Relaxed point defects in Ba2BiTaO6 (R-3)

Each is one defect in a periodic cell, named by the atoms that it adds and removes. Nearby atoms may have rearranged, and its site needn't be the most stable one. Unless it was free, the lattice is the bulk crystal's, which may come from another functional.

Bi in place of one Ta atom (Ba12Bi7O36Ta5, charge -1, atomic moments summing to 1 μB), loosely relaxed in r2SCAN+rVV10:
60
Lattice="0 3.5086 9.766 0 10.5258 0 -9.1156 5.2629 0" pbc="T T T"
Bi -0.006 0.02 0.019
Bi -3.057 5.23 0.037
Bi -6.055 10.509 0.026
O -5.01 4.476 1.119
O -1.558 3.89 1.25
Ba -6.074 6.999 1.186
Ba -0.018 6.974 1.199
O -7.916 9.742 1.178
O -1.83 9.766 1.179
Ba -3.076 12.252 1.209
O -4.576 9.176 1.348
O -7.73 14.486 1.322
O -5.826 12.321 1.448
O -8.766 7.07 1.501
O -2.746 7.063 1.451
Ta -9.114 8.771 2.441
Ta -6.119 14.036 2.428
Ta -2.994 8.766 2.455
O -6.367 5.215 3.432
O -0.348 5.206 3.383
O -3.287 10.483 3.434
O -4.537 13.628 3.536
O -1.382 8.318 3.559
O -7.556 8.387 3.633
O -1.196 2.535 3.705
Ba -3.039 5.28 3.694
Ba -6.04 10.555 3.674
O -7.283 13.039 3.704
Ba -9.094 15.825 3.684
O -4.105 7.802 3.763
Bi -6.056 7.048 4.848
Bi -9.108 12.258 4.861
Bi -3.06 12.293 4.855
O -7.793 16.872 5.955
Ba -0.018 3.508 6.096
O -1.846 6.217 6.065
Ba -3.031 8.748 6.121
O -1.733 11.062 6.082
O -4.885 11.499 6.051
Ba -6.073 14.02 6.098
O -4.623 5.754 6.188
O -7.62 10.96 6.162
O -5.775 8.816 6.314
O -8.808 13.895 6.271
O -2.806 14.103 6.313
Ta -3.047 5.27 7.333
Ta -6.068 10.517 7.316
Bi -9.111 15.787 7.325
O -3.339 6.971 8.334
O -6.306 12.209 8.336
O -0.307 12.416 8.378
O -1.494 4.828 8.487
Ba -6.086 7.034 8.523
O -4.489 10.031 8.459
O -7.266 9.568 8.585
Ba -9.09 12.281 8.555
Ba -3.044 12.295 8.554
O -4.228 14.813 8.599
O -7.379 15.249 8.567
O -1.321 9.442 8.692
